Relaxed surfaces of Sr2Nb2O7 (P41212)

Miller indices refer to the conventional cell with roughly a = 7.5 Å, c = 10.6 Å. A slab's termination, or an adsorbate's site, needn't be the most stable one. Unless it was free, the lattice is the bulk crystal's, which may come from another functional.

A (103) slab (32 Nb, 112 O and 32 Sr atoms), relaxed in r2SCAN+rVV10 with the first 64 atoms held:
176
Lattice="7.5343 0 0 0 24.9612 0 0 0 28.2063" pbc="T T F"
O 1.89 0.535 11.917
O 5.644 13.028 11.911
O 5.657 4.805 12.13
O 0.478 6.353 12.106
O 3.299 6.358 12.112
O 1.877 17.282 12.131
O 4.237 18.833 12.124
O 7.055 18.828 12.117
O 0.468 10.892 12.912
O 3.289 10.894 12.919
O 4.247 23.362 12.917
O 7.064 23.361 12.909
Nb 5.65 19.897 13.046
Sr 0.007 1.103 13.113
Sr 3.775 1.103 13.112
Sr 5.651 7.35 13.109
Sr 3.76 13.584 13.112
Sr 7.527 13.584 13.113
Sr 1.884 19.817 13.116
Nb 1.883 7.27 13.179
O 0.48 3.805 13.309
O 3.297 3.806 13.317
O 4.235 16.275 13.313
O 7.057 16.273 13.306
O 0.47 8.334 14.102
O 3.287 8.34 14.108
O 5.644 9.885 14.094
O 4.245 20.814 14.119
O 7.066 20.81 14.113
O 1.89 22.362 14.095
O 5.657 1.671 14.309
O 1.877 14.139 14.314
O 1.882 5.932 14.525
O 5.653 18.401 14.531
Nb 1.884 3.834 14.724
Sr 5.651 3.939 14.708
Nb 0.095 10.185 14.738
Nb 3.862 10.16 14.684
Sr 1.884 16.406 14.714
Nb 5.651 16.511 14.697
Nb 3.672 22.64 14.684
Nb 7.44 22.666 14.738
O 1.886 1.943 14.891
O 5.649 14.412 14.896
O 5.644 6.205 15.108
O 1.89 18.674 15.113
O 1.877 10.459 15.328
O 4.237 12.01 15.32
O 7.055 12.005 15.314
O 5.657 22.944 15.327
O 0.478 24.492 15.303
O 3.299 24.496 15.309
O 0.468 4.07 16.108
O 3.289 4.072 16.116
O 4.247 16.54 16.113
O 7.064 16.538 16.105
Nb 5.65 13.075 16.242
Sr 5.651 0.528 16.306
Sr 3.76 6.761 16.309
Sr 7.527 6.761 16.309
Sr 1.884 12.995 16.312
Sr 0.007 19.242 16.309
Sr 3.775 19.242 16.309
Nb 1.883 0.448 16.376
O 5.81 5.445 7.135
O 4.03 16.966 7.319
O 1.367 18.291 7.322
O 3.167 4.032 7.529
Sr 0.953 5.287 7.649
O 3.982 9.538 7.632
O 1.661 11.174 7.679
Sr 6.329 17.89 7.703
O 5.675 23.615 7.691
O 1.907 23.621 8.118
Nb 4.807 4.432 8.198
Nb 2.467 17.166 8.211
O 5.658 11.537 8.315
O 5.734 2.708 8.42
Nb 3.575 11.082 8.359
O 1.639 7.161 8.522
O 1.743 15.394 8.453
O 5.824 19.932 8.487
Nb 7.467 23.824 8.48
Nb 3.879 23.858 8.465
Nb 0.018 11.493 8.583
O 3.976 0.613 8.941
O 7.382 0.59 8.948
O 3.339 13.133 8.927
O 0.25 13.218 9.046
Sr 3.615 7.858 9.619
O 7.176 5.01 9.751
O 4.291 5.316 9.803
O 0.262 17.581 9.755
O 3.199 17.865 9.831
Nb 2.012 14.139 9.887
Sr 3.979 20.182 9.897
Nb 5.702 1.756 10.041
Sr 1.918 1.872 9.999
Sr 0.049 7.8 10.045
Sr 5.595 14.234 9.967
Sr 0.086 20.037 9.966
O 4.15 22.994 10.035
O 0.272 10.522 10.118
O 3.307 10.504 10.086
O 7.215 22.984 10.057
O 4.283 2.605 10.878
O 1.951 4.122 10.942
O 5.525 8.413 10.942
O 3.289 15.115 10.888
O 5.561 16.588 10.893
O 2.004 20.965 10.923
O 7.099 2.523 10.962
O 0.501 15.053 10.961
O 5.656 0.095 11.132
O 1.863 12.602 11.202
Nb 7.469 4.604 11.526
Nb 0.114 16.886 11.5
Nb 3.67 4.604 11.591
O 1.854 8.748 11.616
Sr 5.604 10.662 11.643
Nb 3.862 16.988 11.592
O 5.666 21.263 11.558
Nb 1.884 10.696 11.688
Sr 1.881 23.132 11.671
Nb 5.652 23.187 11.689
O 4.189 9.417 16.388
O 7.098 9.417 16.385
O 0.464 21.998 16.394
O 3.316 21.996 16.401
O 0.432 1.442 17.238
O 3.331 1.443 17.246
O 4.215 13.868 17.242
O 7.089 13.869 17.235
O 1.887 15.419 17.262
O 5.647 3.136 17.359
O 5.653 11.621 17.742
O 5.657 19.781 17.695
O 1.877 7.211 17.793
O 1.88 24.179 17.783
Sr 1.893 9.611 17.909
O 5.646 7.567 18.003
Sr 5.637 22.062 17.992
Nb 3.768 3.223 18.062
Nb 7.528 3.222 18.057
Nb 5.656 9.723 18.108
Nb 0.066 15.786 18.074
Nb 3.713 15.778 18.08
O 1.884 20.156 18.065
Nb 1.878 22.077 18.157
O 1.88 3.665 18.434
O 5.654 16.141 18.407
O 1.883 11.9 18.472
O 0.528 17.593 18.475
O 3.243 17.584 18.494
O 5.648 24.459 18.468
O 4.098 5.168 18.744
O 7.195 5.168 18.729
Nb 5.649 6.151 19.222
O 4.192 9.842 19.188
O 7.116 9.84 19.188
O 0.424 22.461 19.187
O 3.329 22.467 19.191
Sr 3.854 12.528 19.296
Sr 7.449 12.536 19.295
Sr 0.069 24.946 19.373
Sr 3.693 24.949 19.373
Sr 1.876 5.851 19.546
Nb 1.895 18.819 19.543
O 4.027 2.393 19.63
O 7.27 2.391 19.624
O 0.278 14.885 19.628
O 3.498 14.877 19.634
Sr 5.661 18.364 19.594
O 0.456 19.137 20.574
O 3.336 19.174 20.557
O 5.663 6.648 20.886

A (213) slab (40 Nb, 140 O and 40 Sr atoms), relaxed in r2SCAN+rVV10 with the first 88 atoms held:
220
Lattice="15.0234 0 0 3.7785 16.418 0 0 0 27.4501" pbc="T T F"
O 5.6 14.915 11.514
O 13.112 14.931 11.518
Nb 13.168 7.298 11.626
Nb 15.016 15.517 11.586
Nb 3.748 15.648 11.616
Sr 1.829 7.352 11.67
Nb 5.52 7.417 11.708
Sr 9.348 7.364 11.665
Nb 11.207 15.486 11.719
Nb 7.451 15.617 11.749
O 9.354 16.213 11.809
O 16.869 16.209 11.828
O 1.821 2.378 12.426
O 9.333 2.394 12.43
O 4.166 8.545 12.413
O 6.997 8.547 12.426
O 14.497 8.545 12.438
O 11.673 8.555 12.42
O 5.584 3.04 12.575
O 13.082 3.037 12.588
O 3.255 13.939 12.747
O 7.948 13.95 12.725
O 15.448 13.947 12.736
O 10.771 13.951 12.746
Sr 3.703 4.331 12.881
Sr 7.459 4.341 12.884
Sr 11.207 4.339 12.891
Sr 14.963 4.329 12.889
Sr 5.592 12.54 12.881
Nb 9.276 12.473 12.896
Sr 13.096 12.548 12.891
Nb 16.925 12.615 12.876
O 3.23 11.135 13.035
O 7.924 11.147 13.022
O 10.753 11.143 13.048
O 15.427 11.139 13.029
O 1.821 5.622 13.189
O 9.333 5.641 13.193
O 0.413 0.117 13.344
O 7.913 0.13 13.336
O 5.587 6.283 13.346
O 13.079 6.284 13.342
O 3.239 0.118 13.351
O 10.742 0.122 13.361
O 9.333 8.885 13.955
O 16.845 8.869 13.952
Nb 11.238 9.472 14.023
Sr 5.57 1.318 14.102
Nb 9.39 1.253 14.064
Sr 13.074 1.306 14.107
Nb 1.742 1.371 14.146
Nb 14.993 9.602 14.054
Nb 7.428 9.441 14.156
Nb 3.673 9.571 14.186
O 5.576 10.168 14.247
O 13.09 10.163 14.265
O 3.218 2.502 14.864
O 7.895 2.51 14.857
O 10.718 2.499 14.875
O 15.411 2.499 14.85
O 9.333 12.766 14.867
O 16.845 12.75 14.864
O 5.584 13.412 15.012
O 13.082 13.409 15.025
O 4.169 7.904 15.163
O 6.993 7.906 15.183
O 11.669 7.902 15.174
O 14.5 7.893 15.185
Nb 5.498 6.427 15.334
Sr 1.814 6.494 15.319
Sr 9.318 6.503 15.328
Nb 13.146 6.57 15.313
Sr 3.703 14.703 15.319
Sr 7.459 14.713 15.321
Sr 11.207 14.712 15.328
Sr 14.963 14.702 15.326
O 4.146 5.102 15.459
O 6.974 5.098 15.485
O 11.649 5.094 15.466
O 14.475 5.09 15.472
O 9.333 16.013 15.63
O 16.845 15.995 15.626
O 1.808 0.238 15.783
O 9.301 0.239 15.78
O 3.239 10.491 15.789
O 7.913 10.503 15.774
O 10.742 10.495 15.798
O 15.436 10.49 15.782
O 13.126 15.171 7.544
O 4.165 9.044 7.637
O 14.516 9.027 7.629
O 11.672 9.05 7.644
O 5.589 15.154 7.556
O 7.023 9.074 7.65
Sr 1.836 7.899 7.805
Sr 9.33 7.909 7.822
O 4.177 6.408 7.984
O 7.011 6.419 8.001
O 11.69 6.386 7.979
O 14.536 6.385 7.96
Sr 0.071 0.115 8.071
Sr 3.596 0.064 8.123
Sr 7.565 0.082 8.117
Sr 11.089 0.133 8.053
Nb 13.086 8.019 8.051
Nb 5.606 8.054 8.071
O 5.575 1.154 8.19
O 13.098 1.16 8.197
O 1.835 1.818 8.526
O 9.336 1.814 8.526
O 10.724 12.499 8.548
O 3.282 12.382 8.571
O 7.912 12.391 8.602
O 15.476 12.44 8.552
Sr 5.623 13.419 9.114
Sr 13.071 13.425 9.07
O 5.578 4.466 9.249
O 1.837 5.637 9.183
O 13.107 4.482 9.259
O 9.347 5.704 9.251
Nb 3.78 5.23 9.383
Nb 7.363 5.221 9.424
Nb 11.25 5.213 9.407
Nb 14.892 5.178 9.356
Nb 9.295 13.243 9.416
Nb 16.907 13.188 9.381
O 9.357 8.88 9.86
O 16.841 8.853 9.856
O 15.49 14.723 9.941
O 13.111 8.322 9.973
O 5.581 8.357 9.981
Sr 11.196 10.424 10.046
O 7.966 14.736 9.968
O 10.761 14.732 9.995
O 18.246 14.724 9.971
Sr 3.705 10.355 10.12
Sr 7.481 10.379 10.13
Sr 14.99 10.395 10.064
O 15.428 3.544 10.198
O 3.267 3.559 10.227
O 7.928 3.573 10.214
O 10.778 3.556 10.187
Nb 9.296 2.049 10.335
Nb 1.879 2.129 10.317
Sr 5.602 2.091 10.38
Sr 13.068 2.12 10.372
O 0.38 0.805 10.608
O 3.263 0.802 10.625
O 7.892 0.799 10.618
O 10.784 0.779 10.626
O 5.579 11.584 10.694
O 13.104 11.596 10.669
O 9.363 12.103 10.939
O 16.857 12.097 10.938
O 4.09 6.187 10.965
O 7.038 6.186 10.976
O 11.635 6.177 10.985
O 14.607 6.16 10.969
O 5.564 2.754 16.341
O 13.082 2.773 16.333
Nb 7.477 3.484 16.512
Nb 11.265 3.562 16.507
Sr 5.543 11.544 16.492
Nb 9.353 11.463 16.536
Nb 3.729 3.439 16.58
Nb 14.938 3.548 16.601
Sr 13.103 11.584 16.569
O 1.805 4.097 16.724
O 9.325 4.095 16.737
Nb 16.706 11.591 16.678
O 13.063 6.848 17.277
O 5.578 6.862 17.263
O 10.794 12.882 17.273
O 7.725 12.828 17.369
O 3.318 12.859 17.402
O 15.368 12.905 17.517
O 14.907 15.528 17.46
Sr 13.11 0.658 17.639
O 15.368 1.853 17.643
O 1.826 7.224 17.581
O 9.31 7.247 17.578
Nb 9.426 0.569 17.718
Sr 5.578 0.655 17.653
O 3.29 1.83 17.666
O 7.966 1.758 17.692
O 10.773 1.803 17.67
O 3.911 15.498 17.745
Nb 1.792 0.658 17.813
O 7.278 15.47 17.838
O 11.357 15.484 17.945
Sr 14.97 8.649 18.029
Sr 3.7 8.676 17.963
Sr 11.182 8.692 17.958
O 4.191 4.358 18.15
Sr 7.471 8.702 18.072
O 13.088 9.922 18.116
O 5.577 9.967 18.14
O 16.857 10.516 18.112
O 9.327 10.601 18.141
O 6.928 4.298 18.177
O 11.71 4.332 18.19
O 14.445 4.352 18.199
Nb 7.398 13.93 18.748
Nb 11.121 13.891 18.738
Nb 3.617 14.04 18.739
Nb 5.612 5.8 18.845
Nb 14.783 14.327 18.783
Sr 9.311 5.468 18.949
Nb 13.038 5.828 18.878
Sr 1.852 5.471 18.97
O 12.948 13.438 19.085
O 5.522 13.601 19.236
O 16.813 14.382 19.362
O 13.628 15.969 19.359
O 1.751 0.155 19.505
O 9.25 14.017 19.483
O 4.161 6.505 19.692
O 7.052 6.55 19.67
O 14.503 6.541 19.691
O 11.596 6.567 19.692

A (211) slab (32 Nb, 112 O and 32 Sr atoms), relaxed in r2SCAN+rVV10 with the first 64 atoms held:
176
Lattice="12.9976 0 0 -4.2628 14.406 0 0 0 28.2481" pbc="T T F"
Sr 2.145 2.644 11.922
Sr 8.643 2.636 11.909
Sr 1.083 6.247 11.912
Nb 7.608 6.322 11.866
Sr 0.013 9.839 11.909
Sr 6.512 9.847 11.922
Sr -1.057 13.44 11.919
Nb 5.415 13.364 11.965
O -0.298 1.416 12.117
O -1.615 5.903 12.115
O -2.436 8.605 12.112
O -3.748 13.11 12.128
O 8.351 0.106 12.91
O 6.189 1.904 12.919
O 7.037 4.592 12.926
O 6.228 7.299 12.925
O 4.075 9.109 12.927
O 4.913 11.806 12.924
O 1.07 4.287 13.122
O -1.07 11.474 13.117
O 8.935 6.645 13.317
O 6.795 13.866 13.316
Nb 4.304 7.192 13.431
Nb 8.719 14.365 13.449
Sr 11.897 3.63 13.518
Nb 5.473 3.676 13.489
Sr 9.757 10.823 13.524
Nb 6.484 0.059 13.61
Nb 10.803 7.291 13.593
Nb 3.184 10.777 13.552
O 1.853 0.596 13.733
O -0.271 7.801 13.718
O 9.726 2.972 13.914
O 7.587 10.173 13.931
O 3.744 2.65 14.122
O 4.587 5.345 14.126
O 2.436 7.157 14.127
O 1.62 9.86 14.113
O 2.462 12.55 14.112
O 0.298 14.346 14.122
O 12.405 1.35 14.925
O 11.097 5.838 14.924
O 10.271 8.543 14.915
O 8.948 13.048 14.93
Sr 9.713 1.014 15.123
Nb 3.241 1.089 15.077
Sr 2.144 4.614 15.133
Sr 8.643 4.607 15.12
Sr 7.573 8.207 15.129
Sr 0.013 11.809 15.12
Sr 6.512 11.817 15.133
Nb 1.048 8.132 15.176
O 7.015 0.671 15.326
O 6.194 3.372 15.323
O 4.882 7.877 15.339
O 4.07 10.589 15.328
O 1.861 2.067 16.136
O -0.292 3.876 16.138
O 0.545 6.573 16.134
O -0.279 9.279 16.121
O -2.441 11.077 16.129
O -1.593 13.765 16.136
O 7.561 6.241 16.328
O 5.437 13.461 16.333
O 1.498 4.335 7.32
O -0.18 10.281 7.637
O -0.925 13.045 7.658
O 10.884 1.621 8.57
O 9.972 4.776 8.625
O 8.778 8.884 8.61
O 7.84 11.88 8.556
Sr 1.89 0.357 8.684
Sr -0.368 8.039 8.662
Nb -0.859 11.575 8.686
Sr 8.707 0.611 8.905
Sr 7.619 4.37 8.89
Sr 6.609 7.841 8.867
Sr 5.456 11.594 8.908
O 5.051 3.945 8.991
Nb 1.009 4.228 8.98
O 4.224 6.725 8.996
O 2.938 11.215 9.071
O 2.106 13.991 9.05
O 0.556 2.478 9.479
O -0.314 5.494 9.455
O -1.691 9.888 9.74
O -2.51 12.445 9.677
O 7.625 2.346 9.771
O 10.589 7.19 9.817
O 5.499 9.533 9.755
O 8.44 14.312 9.81
Nb 4.387 5.253 10.044
Nb 8.618 12.355 10.098
Nb 2.235 12.533 10.126
Nb 11.722 1.585 10.157
O 2.433 4.668 10.195
Nb 10.742 5.278 10.179
Sr 3.238 8.925 10.246
Nb 9.712 8.964 10.152
O 0.341 11.927 10.185
Sr 5.397 1.617 10.324
O 3.153 0.98 10.509
O 6.279 5.844 10.491
O 1.037 8.192 10.482
O 4.168 13.092 10.501
O 11.175 3.404 10.84
O 10.169 0.705 10.982
O 8.858 5.127 10.993
O 8.009 7.899 10.971
O 8.825 10.555 10.99
O 6.707 12.335 10.973
O 4.607 3.853 11.831
O 3.757 6.599 11.786
O 2.488 11.041 11.844
O 1.675 13.823 11.874
Sr 5.303 5.589 16.539
Nb 4.284 9.16 16.518
O 4.565 1.457 16.637
Nb 6.43 1.999 16.573
Sr 3.18 12.778 16.571
Nb -3.166 12.911 16.625
Nb -0.01 2.041 16.686
Nb -1.219 5.573 16.678
O 2.417 8.646 16.661
Nb -2.116 9.251 16.745
O 8.215 2.585 17.076
O 6.095 9.679 17.079
O -1.96 7.278 17.233
O 8.846 9.013 17.229
O 3.167 5.048 17.321
O 1.066 12.189 17.278
O 10.955 1.829 17.363
O 10.289 4.572 17.432
O 8.12 11.735 17.382
O -4.147 14.395 17.409
O 6.651 0.518 18.144
Sr 2.978 2.906 18.24
O 5.767 3.444 18.16
O 4.497 7.665 18.228
Nb 7.693 10.125 18.177
O 3.697 10.588 18.192
Sr 8.888 6.612 18.295
Sr 0.893 10.111 18.256
Sr 6.549 13.771 18.288
O 0.469 2.464 18.444
Nb 9.743 2.743 18.42
Sr 1.863 6.691 18.391
O -0.223 5.431 18.461
O -1.746 9.751 18.508
O -2.286 12.6 18.501
Sr -0.06 13.873 18.505
O 9.144 1.18 19.342
O 8.222 4.273 19.276
O 7.023 8.198 19.252
O 6.22 11.314 19.275
O 3.049 1.115 19.659
Nb 6.533 3.928 19.738
Nb 4.507 11.069 19.738
Nb 5.416 7.654 19.783
O 1.009 8.387 19.786
O 8.73 10.168 19.753
Nb 7.235 0.384 19.878
Sr 0.95 0.58 19.925
O 10.786 3.317 19.895
O 4.024 12.888 19.944
Nb -1.213 4.999 20.02
Nb -2.828 11.482 19.977
O 5.733 5.73 20.193
O 10.621 6.413 20.193
O 6.743 2.247 20.552
O 4.703 9.262 20.604
O 1.631 13.922 20.576
Sr -1.036 8.469 20.686
O -3.755 12.767 20.834
O -1.521 10.883 21.05
O -0.088 5.105 21.35

A (210) slab (32 Nb, 112 O and 32 Sr atoms), relaxed in r2SCAN+rVV10 with the first 86 atoms held:
176
Lattice="10.5911 0 0 0 16.8472 0 0 0 30.553" pbc="T T F"
Nb 1.294 0.758 11.949
O 5.288 5.688 12.124
O 2.648 14.122 12.122
O 7.935 4.837 12.541
O 0 13.268 12.535
O 0 7.584 12.74
O 0.643 16.01 12.745
O 7.943 15.996 12.746
Sr 3.972 3.373 12.756
Nb 9.297 3.412 12.834
O 3.291 7.586 12.754
O 7.3 7.575 12.75
Sr 3.972 11.796 12.756
Nb 9.238 11.835 12.834
O 4.652 16.006 12.756
O 0 1.899 12.948
O 7.951 10.315 12.954
O 2.648 1.057 13.382
O 5.303 9.471 13.385
Nb 6.649 5.981 13.549
Sr 1.324 5.903 13.588
Nb 1.353 14.236 13.634
Sr 6.62 14.314 13.595
O 7.943 2.313 13.801
O 0.008 10.746 13.798
O 5.296 1.47 14.236
O 2.656 9.902 14.229
Nb 3.942 8.381 14.349
Nb 4.001 16.805 14.35
O 2.648 4.221 14.437
O 5.939 4.207 14.439
O 9.948 4.211 14.427
Sr 9.267 8.42 14.428
O 2.005 12.642 14.433
O 5.296 12.632 14.443
O 8.586 12.631 14.429
Sr 9.267 16.844 14.428
O 5.296 6.948 14.648
O 2.64 15.38 14.643
O 7.943 6.095 15.062
O 10.583 14.529 15.059
Nb 6.59 2.612 15.234
Sr 1.324 2.534 15.273
Nb 1.294 10.866 15.319
Sr 6.619 10.944 15.28
O 2.648 7.383 15.491
O 5.288 15.796 15.494
O 0 6.529 15.905
O 7.935 14.945 15.91
O 0 0.845 16.11
O 3.291 0.847 16.124
O 7.3 0.836 16.12
Sr 3.972 5.057 16.126
O 0.643 9.271 16.114
O 4.652 9.267 16.126
O 7.943 9.257 16.116
Sr 3.972 13.481 16.126
Nb 9.238 5.096 16.204
Nb 9.297 13.52 16.204
O 7.951 3.576 16.324
O 0 12.008 16.318
O 5.303 2.732 16.755
O 2.648 11.165 16.752
Nb 6.649 16.089 16.919
Nb 1.353 7.497 17.004
Sr 6.62 7.575 16.965
Sr 1.324 16.011 16.958
O 0.008 4.007 17.168
O 7.943 12.421 17.171
O 2.656 3.163 17.599
O 5.296 11.578 17.605
Nb 3.942 1.643 17.719
Nb 4.001 10.066 17.719
Sr 9.267 1.681 17.797
O 2.005 5.903 17.803
O 5.296 5.894 17.813
O 8.586 5.892 17.799
Sr 9.267 10.105 17.797
O 2.648 14.329 17.807
O 5.939 14.315 17.808
O 9.948 14.319 17.797
O 5.296 0.209 18.018
O 2.64 8.641 18.012
O 10.583 7.79 18.429
O 7.943 16.203 18.431
Nb 6.59 12.72 18.604
O 5.711 0.043 7.629
O 8.129 2.621 8.334
O 0.193 10.945 8.474
Sr 6.756 7.614 8.72
O 4.917 12.135 8.813
Nb 6.655 16.098 8.898
O 7.718 11.586 8.963
O 6.947 14.253 8.988
O 0.245 3.184 9.08
Sr 3.955 1.224 9.332
O 8.014 5.987 9.298
O 4.897 6.071 9.318
Sr 2.011 12.73 9.335
O 8.282 0.126 9.44
O 3.398 14.715 9.358
Nb 9.245 1.914 9.483
Sr 4.057 9.934 9.517
Nb 9.572 11.657 9.57
O 10.259 13.363 9.574
Nb 6.301 12.535 9.871
Sr 6.624 4.272 10.066
O 2.77 7.941 10.081
O 5.475 16.369 10.299
O 0.126 0.729 10.417
Nb 1.248 3.982 10.46
O 7.898 8.94 10.463
O 2.561 5.249 10.701
O 5.188 2.469 10.763
Nb 4.041 6.81 10.768
O 5.344 8.271 10.782
O 2.694 11.088 10.819
O 5.889 10.947 11.041
Nb 3.92 15.066 11.037
O 2.741 16.753 10.979
O 2.143 2.561 11.133
O 8.541 2.606 11.059
Sr 9.119 6.811 11.146
Sr 9.416 15.078 11.102
O 10.054 10.845 11.207
O 5.305 13.683 11.246
O 8.105 12.732 11.529
O 10.586 4.54 11.716
Nb 6.724 9.361 11.815
Sr 1.365 9.354 11.893
Sr 6.576 0.923 12.056
Sr 1.28 12.555 18.498
Nb 1.428 4.117 18.738
Sr 6.661 4.124 18.66
O 5.29 8.938 18.837
O 2.809 0.746 19.024
O 4.758 2.633 19.346
O 0.01 16.642 19.307
Sr 3.823 6.667 19.407
O 7.438 10.917 19.42
O 0.594 2.53 19.512
O 3.246 10.872 19.494
Sr 4.121 15.247 19.451
Nb 9.216 15.259 19.516
O 8.037 13.572 19.574
O 7.99 2.39 19.734
O 0.049 5.207 19.771
Nb 9.336 6.668 19.785
O 10.483 11.009 19.79
O 7.857 8.229 19.852
O 2.602 4.537 20.09
Nb 6.543 9.495 20.093
O 5.422 12.749 20.136
O 0.18 13.956 20.254
O 8.066 5.537 20.472
Sr 1.329 9.206 20.487
Nb 1.006 0.942 20.682
O 4.963 0.114 20.979
Nb 4.276 1.821 20.983
Sr 9.352 3.544 21.036
Nb 3.95 11.564 21.07
O 2.986 13.352 21.113
Sr 7.307 0.748 21.219
O 10.192 7.406 21.235
Sr 9.25 12.254 21.221
O 8.694 15.61 21.195
O 2.718 7.491 21.255
O 5.541 10.293 21.473
O 2.422 1.891 21.59
O 1.651 16.072 21.565
O 10.212 1.343 21.74
Nb 1.36 14.227 21.655
Sr 1.46 5.864 21.833
O 5.489 2.532 22.079
O 2.834 10.856 22.219
O 0.415 13.435 22.924

A (311) slab (40 Nb, 140 O and 40 Sr atoms), relaxed in r2SCAN+rVV10 with the first 93 atoms held:
220
Lattice="12.9976 0 0 0.1047 19.8995 0 0 0 28.6101" pbc="T T F"
Nb 2.221 9.271 11.86
O 2.774 13.855 11.915
O 2.462 7.3 12.045
O 10.588 9.781 12.067
O 9.804 13.523 12.06
O 10.271 3.217 12.192
Sr 7.573 2.85 12.349
O 0.298 9.071 12.345
Sr 7.634 12.811 12.344
Nb 1.21 12.861 12.324
Nb 1.048 2.768 12.383
O 1.966 16.527 12.351
O 4.882 2.491 12.503
O 5.463 12.097 12.629
O 4.672 15.818 12.633
O 12.81 18.313 12.645
O 12.478 11.746 12.782
Nb 13.039 16.34 12.834
O 4.07 5.169 12.929
Sr 6.512 6.413 12.935
Sr 13.011 6.407 12.921
O 8.948 7.66 12.933
Nb 6.54 16.411 13.009
O 0.545 1.075 13.077
O 7.561 0.717 13.214
O 0.324 14.405 13.222
O 8.463 16.894 13.215
O 8.142 10.333 13.365
Sr 5.39 0.009 13.511
O 12.719 3.748 13.5
Sr 5.451 9.97 13.507
Nb 11.976 10.051 13.473
O 11.17 16.193 13.514
Nb 11.918 19.858 13.531
O 2.753 9.598 13.652
O 2.428 3.045 13.797
O 10.557 5.521 13.799
O 3.324 19.201 13.808
O 10.354 18.863 13.937
Nb 4.352 3.517 14.009
O 1.932 12.265 14.085
Sr 4.38 13.516 14.083
Sr 10.879 13.521 14.097
O 6.834 14.763 14.089
Nb 10.851 3.589 14.184
O 11.404 8.173 14.239
O 11.092 1.618 14.37
O 6.221 4.099 14.392
O 5.437 7.841 14.385
O 6.008 17.434 14.516
Nb 9.84 7.178 14.648
O 8.928 3.389 14.669
Sr 3.267 7.129 14.669
O 10.596 10.845 14.676
Nb 9.783 16.985 14.707
Sr 3.31 17.067 14.673
O 0.619 16.708 14.827
O 1.096 6.415 14.953
O 0.305 10.136 14.957
O 8.443 12.63 14.969
O 8.111 6.064 15.107
Sr 8.643 0.725 15.245
Nb 8.672 10.657 15.158
Sr 2.145 0.73 15.259
O 4.581 1.977 15.257
Nb 2.173 10.729 15.334
O 12.805 19.386 15.254
O 9.28 15.293 15.402
O 8.954 8.722 15.546
O 4.096 11.212 15.54
O 3.298 14.934 15.539
O 3.775 4.651 15.689
Sr 1.083 4.287 15.831
Nb 7.608 4.369 15.798
O 6.803 10.51 15.839
Sr 1.127 14.226 15.836
O 8.456 17.965 15.825
Nb 7.551 14.176 15.856
O 11.383 3.916 15.976
O 11.954 13.519 16.132
O 11.163 17.262 16.121
O 6.294 19.739 16.123
O 5.987 13.18 16.261
Nb 13.087 17.734 16.333
O 10.562 6.582 16.409
Sr 6.512 7.839 16.421
Sr 13.011 7.833 16.408
O 2.467 9.08 16.413
Nb 6.588 17.806 16.509
O 7.037 2.49 16.564
O 1.07 2.159 16.709
O 6.829 15.835 16.694
O 1.958 18.316 16.716
O 1.755 7.846 7.093
O 7.487 2.688 7.809
Sr 3.196 14.021 7.829
O 0.811 13.838 7.905
O 4.367 18.792 8.259
O 12.989 16.615 8.401
Sr 2.22 17.582 8.428
O 4.595 8.29 8.496
O 3.334 11.991 8.504
Nb 2.638 7.855 8.575
O 7.214 13.992 8.748
O 3.586 1.943 8.805
Sr 0.998 11.516 8.858
O 6.253 16.895 8.918
Sr 1.08 1.467 9.022
Nb 7.487 1.504 9.13
O 11.921 10.682 9.114
O 6.939 19.636 9.148
O 11.612 1.139 9.17
O 11.221 14.419 9.241
Nb 12.964 14.924 9.164
Sr 6.277 4.65 9.286
O 2.437 6.16 9.383
O 10.76 3.847 9.546
Sr 12.999 4.901 9.504
O 1.293 19.253 9.581
Nb 6.427 15.195 9.728
O 2.127 15.446 9.701
Nb 5.398 18.486 9.656
O 1.757 8.967 9.793
Sr 11.92 18.513 9.846
O 4.635 14.587 9.975
Sr 11.821 8.691 10.088
O 6.203 2.364 10.188
O 9.374 8.128 10.224
Sr 10.614 12.21 10.242
O 8.952 1.593 10.28
Nb 5.327 8.378 10.274
O 9.844 17.783 10.261
O 4.086 4.132 10.385
Nb 4.188 1.973 10.477
Nb 10.894 2.26 10.458
O 3.846 17.391 10.469
Sr 4.245 12.132 10.618
O 12.062 6.395 10.741
O 8.402 10.871 10.669
O 0.436 13.292 10.663
O 4.58 0.142 10.846
O 12.893 2.783 10.838
O 4.926 6.687 10.773
O 7.465 5.015 11.139
Sr 9.945 15.646 11.086
O 12.592 16.022 11.086
O 2.403 1.891 11.234
Nb 3.172 5.519 11.244
Sr 9.785 5.699 11.213
O 4.187 9.475 11.197
Nb 3.256 15.701 11.187
O 6.815 8.626 11.303
O 7.258 15.163 11.399
Nb 8.812 9.308 11.507
O 2.034 11.144 11.472
O 1.571 4.676 11.616
O 6.342 17.809 11.682
Sr 8.742 19.061 11.742
Sr 2.206 19.143 11.785
O 11.161 0.561 11.859
Sr 11.809 1.474 16.847
O 1.646 11.719 16.802
O 6.252 5.198 17.05
Nb 5.58 1.409 17.104
O 9.447 10.862 17.078
Nb 5.46 11.414 17.126
O 4.635 17.6 17.055
O 8.917 4.391 17.281
Sr 12.079 11.418 17.259
Nb 4.371 4.893 17.408
O 3.738 0.398 17.51
O 9.629 0.82 17.504
Sr 4.449 14.807 17.472
O 4.29 6.919 17.591
O 8.299 13.774 17.594
O 0.461 16.131 17.574
Nb 10.676 5.127 17.699
O 4.992 9.513 17.65
Sr 10.673 14.752 17.652
O 4.57 3.085 17.901
O 12.738 5.53 17.88
Nb 3.325 8.617 17.981
Nb 3.261 18.599 18.005
O 12.497 18.786 18.021
O 4.067 12.323 18.091
Sr 9.837 8.537 18.211
O 12.019 9.095 18.178
O 7.158 17.972 18.237
Sr 9.771 18.431 18.207
O 6.777 11.721 18.414
O 2.725 4.875 18.493
O 1.777 7.428 18.459
Nb 8.829 11.747 18.606
O 6.29 1.098 18.717
Sr 2.311 2.172 18.721
Sr 8.457 2.337 18.665
O 11.028 3.325 18.786
O 3.085 16.629 18.866
O 10.334 12.692 19.015
O 1.853 14.086 18.996
O 10.201 6.159 19.056
Sr 7.635 15.693 19.106
Nb 1.44 15.878 19.136
O 9.663 16.311 19.056
Nb 1.051 5.758 19.219
O 2.751 9.872 19.229
Nb 2.325 11.981 19.237
O 0.566 11.493 19.387
O 2.198 19.195 19.436
O 0.064 1.106 19.747
O 8.91 10.289 19.658
Nb 13.009 18.984 19.798
O 0.761 3.895 20.036
Sr 0.419 9.139 19.991
Nb 12.222 2.796 20.169
O 0.561 17.088 20.289
O 0.525 6.657 20.647
O 11.45 19.019 20.555
O 2.874 12.225 20.85
O 11.414 2.798 21.689
